Relaxed crystal structures

Zr2CuBi3 (P-4m2), relaxed in r2SCAN+rVV10:
{"group": "P-4m2", "cell": {"a": 4.017, "c": 8.774}, "sites": [["Cu", "1a", 0, 0, 0], ["Bi", "1b", 0.5, 0.5, 0], ["Zr", "2g", 0, 0.5, 0.2613], ["Bi", "2g", 0, 0.5, 0.6261]]}

MgZr3Bi2 (P-4m2), relaxed in r2SCAN+rVV10:
{"group": "P-4m2", "cell": {"a": 4.221, "c": 7.897}, "sites": [["Mg", "1a", 0, 0, 0], ["Zr", "1b", 0.5, 0.5, 0], ["Zr", "2g", 0, 0.5, 0.3439], ["Bi", "2g", 0, 0.5, 0.7185]]}

ZrInBi (P4/nmm), relaxed in r2SCAN+rVV10:
{"group": "P4/nmm", "origin": 2, "cell": {"a": 4.119, "c": 8.777}, "sites": [["Zr", "2c", 0.25, 0.25, 0.2737], ["In", "2a", 0.75, 0.25, 0], ["Bi", "2c", 0.25, 0.25, 0.6386]]}

MgZr3Bi2 (P4/nmm), relaxed in r2SCAN+rVV10:
{"group": "P4/nmm", "origin": 2, "cell": {"a": 4.315, "c": 15.436}, "sites": [["Mg", "2c", 0.25, 0.25, 0.0914], ["Bi", "2c", 0.25, 0.25, 0.8992], ["Zr", "4f", 0.75, 0.25, 0.2465], ["Bi", "2c", 0.25, 0.25, 0.3901], ["Zr", "2c", 0.25, 0.25, 0.583]]}

LiZr2Bi3 (P-4m2), relaxed in r2SCAN+rVV10:
{"group": "P-4m2", "cell": {"a": 4.084, "c": 8.789}, "sites": [["Li", "1a", 0, 0, 0], ["Bi", "1b", 0.5, 0.5, 0], ["Zr", "2g", 0, 0.5, 0.2708], ["Bi", "2g", 0, 0.5, 0.6333]]}

In24GeBi22Te (P4mm), relaxed in r2SCAN+rVV10:
{"group": "P4mm", "cell": {"a": 9.703, "c": 15.443}, "sites": [["Ge", "1a", 0, 0, 0.1297], ["Te", "1b", 0.5, 0.5, 0.101], ["Bi", "2c", 0.5, 0, 0.127], ["In", "4e", 0.2338, 0, 0.0153], ["In", "4f", 0.2352, 0.5, -0.0035], ["Bi", "4d", 0.245, 0.245, 0.8835], ["Bi", "4d", 0.2476, 0.2476, 0.2122], ["In", "4e", 0.2481, 0, 0.3348], ["In", "4f", 0.2506, 0.5, 0.333], ["Bi", "1a", 0, 0, 0.4578], ["Bi", "1b", 0.5, 0.5, 0.4565], ["Bi", "2c", 0.5, 0, 0.4563], ["Bi", "4d", 0.2516, 0.2516, 0.5477], ["In", "4e", 0.2508, 0, 0.6688], ["In", "4f", 0.2513, 0.5, 0.6716], ["Bi", "1a", 0, 0, 0.7907], ["Bi", "1b", 0.5, 0.5, 0.7949], ["Bi", "2c", 0.5, 0, 0.7929]]}

In23SnGeBi23 (Pm), relaxed in r2SCAN+rVV10:
{"group": "Pm", "cell": {"a": 9.693, "b": 9.7, "c": 15.447, "beta": 90.01}, "sites": [["Ge", "1a", -0.0034, 0, 0.1261], ["Bi", "1b", 0.5, 0.5, 0.1196], ["Bi", "1a", 0.5006, 0, 0.1265], ["Bi", "1b", -0.0006, 0.5, 0.1227], ["In", "1a", 0.2355, 0, 0.0159], ["In", "1a", 0.7618, 0, 0.0116], ["In", "2c", -0.0035, 0.2333, 0.0121], ["Sn", "1b", 0.247, 0.5, 0.0009], ["In", "1b", 0.7529, 0.5, -0.0029], ["In", "2c", 0.5035, 0.2432, 0.0006], ["Bi", "2c", 0.2467, 0.2465, 0.8844], ["Bi", "2c", 0.7538, 0.2452, 0.8806], ["Bi", "2c", 0.2473, 0.2473, 0.2106], ["Bi", "2c", 0.7524, 0.2477, 0.2104], ["In", "1a", 0.2482, 0, 0.3337], ["In", "1a", 0.7517, 0, 0.334], ["In", "2c", -0.0002, 0.2488, 0.3339], ["In", "1b", 0.25, 0.5, 0.332], ["In", "1b", 0.75, 0.5, 0.3326], ["In", "2c", 0.5, 0.2506, 0.332], ["Bi", "1a", 0.0002, 0, 0.4571], ["Bi", "1b", 0.4996, 0.5, 0.4551], ["Bi", "1a", 0.4998, 0, 0.4549], ["Bi", "1b", 0.0004, 0.5, 0.4556], ["Bi", "2c", 0.2512, 0.2517, 0.5468], ["Bi", "2c", 0.7489, 0.2513, 0.5477], ["In", "1a", 0.251, 0, 0.6682], ["In", "1a", 0.7494, 0, 0.6689], ["In", "2c", 0.0007, 0.2507, 0.6692], ["In", "1b", 0.2504, 0.5, 0.671], ["In", "1b", 0.7497, 0.5, 0.671], ["In", "2c", 0.4994, 0.2504, 0.671], ["Bi", "1a", 0.0007, 0, 0.7914], ["Bi", "1b", 0.5005, 0.5, 0.7939], ["Bi", "1a", 0.4998, 0, 0.7932], ["Bi", "1b", -0.0003, 0.5, 0.7932]]}

In32GeBi30Te (P4mm), relaxed in r2SCAN+rVV10:
{"group": "P4mm", "cell": {"a": 9.699, "c": 20.661}, "sites": [["Ge", "1a", 0, 0, 0.0961], ["Te", "1b", 0.5, 0.5, 0.0753], ["Bi", "2c", 0.5, 0, 0.0945], ["In", "4e", 0.234, 0, 0.0112], ["In", "4f", 0.2354, 0.5, -0.0028], ["Bi", "4d", 0.2452, 0.2452, 0.9125], ["Bi", "4d", 0.2482, 0.2482, 0.1594], ["In", "4e", 0.2484, 0, 0.2504], ["In", "4f", 0.2508, 0.5, 0.2498], ["Bi", "1a", 0, 0, 0.3425], ["Bi", "1b", 0.5, 0.5, 0.3423], ["Bi", "2c", 0.5, 0, 0.3418], ["Bi", "4d", 0.2501, 0.2501, 0.4095], ["In", "4e", 0.2499, 0, 0.5014], ["In", "4f", 0.2501, 0.5, 0.5013], ["Bi", "1a", 0, 0, 0.5928], ["Bi", "1b", 0.5, 0.5, 0.5928], ["Bi", "2c", 0.5, 0, 0.5928], ["Bi", "4d", 0.2511, 0.2511, 0.662], ["In", "4e", 0.2506, 0, 0.7523], ["In", "4f", 0.251, 0.5, 0.7543], ["Bi", "1a", 0, 0, 0.8438], ["Bi", "1b", 0.5, 0.5, 0.8465], ["Bi", "2c", 0.5, 0, 0.8452]]}

In24GeBi22Te (P-4m2), relaxed in r2SCAN+rVV10:
{"group": "P-4m2", "cell": {"a": 9.456, "c": 20.04}, "sites": [["Ge", "1a", 0, 0, 0], ["Te", "1b", 0.5, 0.5, 0], ["Bi", "2g", 0, 0.5, -0.0061], ["In", "4j", 0.2273, 0, 0.0753], ["In", "4k", 0.2409, 0.5, 0.0841], ["Bi", "8l", 0.2519, 0.2445, 0.1635], ["In", "4j", 0.2544, 0, 0.7536], ["In", "4k", 0.2489, 0.5, 0.7513], ["Bi", "2e", 0, 0, 0.3289], ["Bi", "2f", 0.5, 0.5, 0.3321], ["Bi", "2g", 0, 0.5, 0.3329], ["Bi", "2g", 0, 0.5, 0.6669], ["In", "4j", 0.2469, 0, 0.4151], ["In", "4k", 0.2501, 0.5, 0.4166], ["Bi", "4i", 0.249, 0.249, 0.5]]}

In24GeBi22Te (Pmm2), relaxed in r2SCAN+rVV10:
{"group": "Pmm2", "cell": {"a": 9.705, "b": 9.691, "c": 15.451}, "sites": [["Ge", "1a", 0, 0, 0.126], ["Te", "1c", 0.5, 0, 0.1044], ["Bi", "1b", 0, 0.5, 0.1298], ["Bi", "1d", 0.5, 0.5, 0.123], ["In", "2e", 0.2265, 0, 0.0081], ["In", "2g", 0, 0.2408, 0.0148], ["In", "2h", 0.5, 0.2582, -0.004], ["In", "2f", 0.2429, 0.5, 0.003], ["Bi", "4i", 0.2452, 0.2473, 0.883], ["Bi", "4i", 0.2481, 0.2471, 0.2118], ["In", "2e", 0.249, 0, 0.3348], ["In", "2g", 0, 0.2481, 0.3341], ["In", "2h", 0.5, 0.2493, 0.3328], ["In", "2f", 0.25, 0.5, 0.3325], ["Bi", "1a", 0, 0, 0.4582], ["Bi", "1b", 0, 0.5, 0.4548], ["Bi", "1c", 0.5, 0, 0.457], ["Bi", "1d", 0.5, 0.5, 0.4555], ["Bi", "4i", 0.2516, 0.2508, 0.5475], ["In", "2e", 0.2515, 0, 0.6697], ["In", "2g", 0, 0.2507, 0.6686], ["In", "2h", 0.5, 0.2495, 0.6713], ["In", "2f", 0.2504, 0.5, 0.6707], ["Bi", "1a", 0, 0, 0.7912], ["Bi", "1b", 0, 0.5, 0.7923], ["Bi", "1c", 0.5, 0, 0.794], ["Bi", "1d", 0.5, 0.5, 0.7936]]}

In32GeBi30Te (Pmm2), relaxed in r2SCAN+rVV10:
{"group": "Pmm2", "cell": {"a": 9.706, "b": 9.695, "c": 20.642}, "sites": [["Ge", "1a", 0, 0, 0.0938], ["Te", "1c", 0.5, 0, 0.0777], ["Bi", "1b", 0, 0.5, 0.0966], ["Bi", "1d", 0.5, 0.5, 0.0918], ["In", "2e", 0.2264, 0, 0.006], ["In", "2g", 0, 0.2407, 0.0112], ["In", "2h", 0.5, 0.2582, -0.0031], ["In", "2f", 0.2431, 0.5, 0.0023], ["Bi", "4i", 0.2453, 0.2472, 0.9123], ["Bi", "4i", 0.2484, 0.2471, 0.1589], ["In", "2e", 0.2493, 0, 0.2506], ["In", "2g", 0, 0.2482, 0.25], ["In", "2h", 0.5, 0.2493, 0.2494], ["In", "2f", 0.2502, 0.5, 0.249], ["Bi", "1a", 0, 0, 0.3429], ["Bi", "1b", 0, 0.5, 0.3406], ["Bi", "1c", 0.5, 0, 0.3425], ["Bi", "1d", 0.5, 0.5, 0.3412], ["Bi", "4i", 0.2502, 0.2503, 0.4093], ["In", "2e", 0.2501, 0, 0.5013], ["In", "2g", 0, 0.25, 0.5012], ["In", "2h", 0.5, 0.2499, 0.5012], ["In", "2f", 0.25, 0.5, 0.5014], ["Bi", "1a", 0, 0, 0.5927], ["Bi", "1b", 0, 0.5, 0.5927], ["Bi", "1c", 0.5, 0, 0.5927], ["Bi", "1d", 0.5, 0.5, 0.5929], ["Bi", "4i", 0.2511, 0.2504, 0.6618], ["In", "2e", 0.2512, 0, 0.753], ["In", "2g", 0, 0.2507, 0.7523], ["In", "2h", 0.5, 0.2495, 0.7541], ["In", "2f", 0.2502, 0.5, 0.7536], ["Bi", "1a", 0, 0, 0.8442], ["Bi", "1b", 0, 0.5, 0.845], ["Bi", "1c", 0.5, 0, 0.846], ["Bi", "1d", 0.5, 0.5, 0.8455]]}

In32GeBi30Te (P-43m), relaxed in r2SCAN+rVV10:
{"group": "P-43m", "cell": {"a": 13.386}, "sites": [["Ge", "1a", 0, 0, 0], ["Te", "1b", 0.5, 0.5, 0.5], ["Bi", "3c", 0, 0.5, 0.5], ["Bi", "3d", 0.5, 0, 0], ["Bi", "12i", 0.2467, 0.2467, 0.0022], ["Bi", "12i", 0.2496, 0.2496, 0.4985], ["In", "4e", 0.1136, 0.1136, 0.1136], ["In", "4e", 0.6276, 0.6276, 0.6276], ["In", "12i", 0.1252, 0.1252, 0.627], ["In", "12i", 0.3738, 0.3738, 0.1232]]}

In32GeBi30Te (Cm), relaxed in r2SCAN+rVV10:
{"group": "Cm", "cell": {"a": 13.716, "b": 13.708, "c": 20.671, "beta": 90.01}, "sites": [["Ge", "2a", -0.0027, 0, 0.0938], ["Bi", "2a", 0.5017, 0, 0.0915], ["Bi", "4b", 0.2497, 0.2505, 0.094], ["In", "4b", 0.1125, 0.1225, 0.0138], ["In", "4b", 0.8788, 0.1167, 0.0079], ["In", "4b", 0.3789, 0.1315, 0.0048], ["In", "4b", 0.6283, 0.1257, -0.0003], ["Te", "2a", 0.2479, 0, 0.9278], ["Bi", "2a", 0.7528, 0, 0.9099], ["Bi", "4b", 0, 0.2465, 0.9123], ["Bi", "2a", 0.2481, 0, 0.1584], ["Bi", "2a", 0.7522, 0, 0.1592], ["Bi", "4b", -0.0003, 0.2479, 0.159], ["In", "4b", 0.1245, 0.1239, 0.2505], ["In", "4b", 0.3748, 0.1245, 0.2497], ["In", "4b", 0.6249, 0.1249, 0.25], ["In", "4b", 0.8757, 0.1241, 0.2512], ["Bi", "2a", 0.0005, 0, 0.3429], ["Bi", "2a", 0.5, 0, 0.3413], ["Bi", "4b", 0.25, 0.2498, 0.3415], ["Bi", "2a", 0.2503, 0, 0.4106], ["Bi", "2a", 0.7499, 0, 0.4106], ["Bi", "4b", 0, 0.2502, 0.4105], ["In", "4b", 0.1251, 0.1249, 0.502], ["In", "4b", 0.3751, 0.1249, 0.5021], ["In", "4b", 0.6251, 0.125, 0.5021], ["In", "4b", 0.8751, 0.1249, 0.5021], ["Bi", "2a", 0.0002, 0, 0.5938], ["Bi", "2a", 0.5001, 0, 0.5939], ["Bi", "4b", 0.2501, 0.25, 0.5938], ["Bi", "2a", 0.2508, 0, 0.6608], ["Bi", "2a", 0.7496, 0, 0.6622], ["Bi", "4b", 0.0001, 0.2505, 0.6614], ["In", "4b", 0.1258, 0.125, 0.7527], ["In", "4b", 0.375, 0.1247, 0.7537], ["In", "4b", 0.625, 0.125, 0.7539], ["In", "4b", 0.8749, 0.1252, 0.7531], ["Bi", "2a", 0.0006, 0, 0.8437], ["Bi", "2a", 0.5001, 0, 0.8449], ["Bi", "4b", 0.25, 0.2498, 0.8447]]}
